Relaxed structures: InOBr on antimonene

In the stack, the two sheets are strained by up to about 3% to share a cell.

The stack (Br24In24O24Sb24), relaxed in r2SCAN+rVV10:
96
Lattice="10.8359 0 0 3.357 16.119 0 0 0 25.1952" pbc="T T F"
Sb 0.004 0.002 7.012
Sb 3.885 1.338 7.006
Sb 7.78 2.692 6.986
Sb 0.855 4.038 6.997
Sb 4.732 5.375 7.004
Sb 8.628 6.731 6.99
Sb 1.695 8.069 7.003
Sb 5.573 9.405 7.016
Sb 9.464 10.754 7.006
Sb 2.524 12.094 7.016
Sb 6.403 13.429 7.016
Sb 10.293 14.775 7.003
Sb 8.506 0.449 8.612
Sb 1.569 1.795 8.633
Sb 5.464 3.12 8.616
Sb 9.36 4.478 8.596
Sb 2.416 5.823 8.631
Sb 6.314 7.15 8.625
Sb 10.209 8.504 8.616
Sb 3.255 9.848 8.643
Sb 7.148 11.183 8.64
Sb 11.035 12.534 8.631
Sb 4.087 13.878 8.646
Sb 7.976 15.212 8.632
Br 2.128 0.161 12.263
Br 5.743 0.178 12.263
Br 9.356 0.165 12.276
Br 2.049 4.191 12.264
Br 5.665 4.215 12.274
Br 9.274 4.194 12.286
Br 1.978 8.226 12.257
Br 5.588 8.241 12.268
Br 9.195 8.225 12.273
Br 5.537 12.259 12.26
Br 9.147 12.259 12.257
Br 12.765 12.258 12.26
In 0.311 0.169 14.236
In 3.924 0.17 14.229
In 7.534 0.17 14.234
In 3.856 4.2 14.233
In 7.471 4.2 14.243
In 11.084 4.199 14.238
In 3.792 8.232 14.23
In 7.402 8.23 14.237
In 11.019 8.23 14.23
In 3.731 12.26 14.228
In 7.342 12.259 14.228
In 10.954 12.259 14.227
O 3.891 2.184 14.907
O 7.503 2.184 14.912
O 11.115 2.183 14.912
O 3.825 6.216 14.908
O 7.437 6.216 14.912
O 11.051 6.216 14.908
O 3.763 10.245 14.909
O 7.375 10.245 14.91
O 10.987 10.245 14.905
O 3.699 14.273 14.91
O 7.312 14.275 14.906
O 10.922 14.273 14.906
O 2.116 0.169 15.572
O 5.726 0.17 15.574
O 9.338 0.17 15.578
O 2.053 4.2 15.574
O 5.663 4.2 15.578
O 9.278 4.2 15.584
O 1.989 8.231 15.571
O 5.6 8.23 15.575
O 9.215 8.23 15.576
O 5.537 12.259 15.571
O 9.149 12.259 15.57
O 12.76 12.26 15.571
In 2.084 2.183 16.252
In 5.697 2.185 16.254
In 9.309 2.184 16.257
In 2.021 6.216 16.251
In 5.631 6.216 16.254
In 9.246 6.217 16.254
In 5.569 10.245 16.253
In 9.181 10.244 16.251
In 12.794 10.246 16.252
In 5.506 14.274 16.251
In 9.117 14.273 16.25
In 12.728 14.274 16.253
Br 3.889 2.186 18.212
Br 7.501 2.185 18.215
Br 11.115 2.184 18.214
Br 3.825 6.214 18.212
Br 7.438 6.215 18.213
Br 11.052 6.214 18.213
Br 3.762 10.245 18.214
Br 7.375 10.245 18.212
Br 10.987 10.246 18.211
Br 3.699 14.274 18.212
Br 7.311 14.272 18.211
Br 10.921 14.274 18.211
